Sc2RuMg2 (I4/mmm)

Sc2RuMg2 was modelled from Sc2RuZn2 (I4/mmm; itself a constructed crystal) by replacing Zn by Mg.

How was it computed?
r2SCAN: meta-GGA DFT, gave the structure
HSE06: hybrid DFT, relaxed for itself
PBEsol: plane-wave DFT, relaxed for itself

Computing times, on virtual CPUs of a shared AMD EPYC server
Method | k-points | One run
r2SCAN | 12×12×12 | 48 s on 1 CPU
PBEsol | 12×12×12 | 38 s on 1 CPU
r2SCAN+SOC | 12×12×12 | 76 s on 2 CPUs
HSE06 | 10×10×10 | 28 s on 12 CPUs
One run is the wall time to compute the 5-atom cell from scratch, at fixed geometry with those k-points, plus any analysis of its bands, orbitals and charges, which differs between methods.

The cell's proportions changed by 23% as it relaxed. HSE06 tends to make a metal's bands too wide and its moments too large, so a GGA is often nearer to measurement. The density of states is a broadened average over interpolated bands, and can be 20% or more from the value at the Fermi level itself.

Where are the atoms?
The crystal is tetragonal (I4/mmm). Its primitive cell in JSON:
{"lattice_angstrom": [[0.0, -3.2422, 0.0], [-3.2422, 0.0, 0.0], [1.6211, -1.6211, -9.8171]], "species": ["Sc", "Sc", "Mg", "Mg", "Ru"], "fractional": [[0.4226, 0.5774, 0.1548], [0.5774, 0.4226, 0.8452], [0.1972, 0.8028, 0.6056], [0.8028, 0.1972, 0.3944], [0.0, 0.0, 0.0]]}

What does the calculation predict?
Formation energy (eV/atom): r2SCAN gives −0.362, HSE06 gives −0.432, PBEsol gives −0.315
Volume per atom (Å³): r2SCAN gives 20.64, HSE06 gives 20.79, PBEsol gives 20.24
Bulk modulus (GPa): PBEsol gives 64
Density of states at E_F (states/eV per atom): r2SCAN gives 0.44, HSE06 gives 0.37, PBEsol gives 0.49
Shear modulus (GPa): PBEsol gives 36
Debye temperature from elasticity (K): PBEsol gives 370

It has no band gap in r2SCAN, and the states at the Fermi level are mainly Sc d and Mg p. It has none in HSE06 either.

What is known of its stability?
At 0 K, r2SCAN finds no imaginary vibration at the zone centre.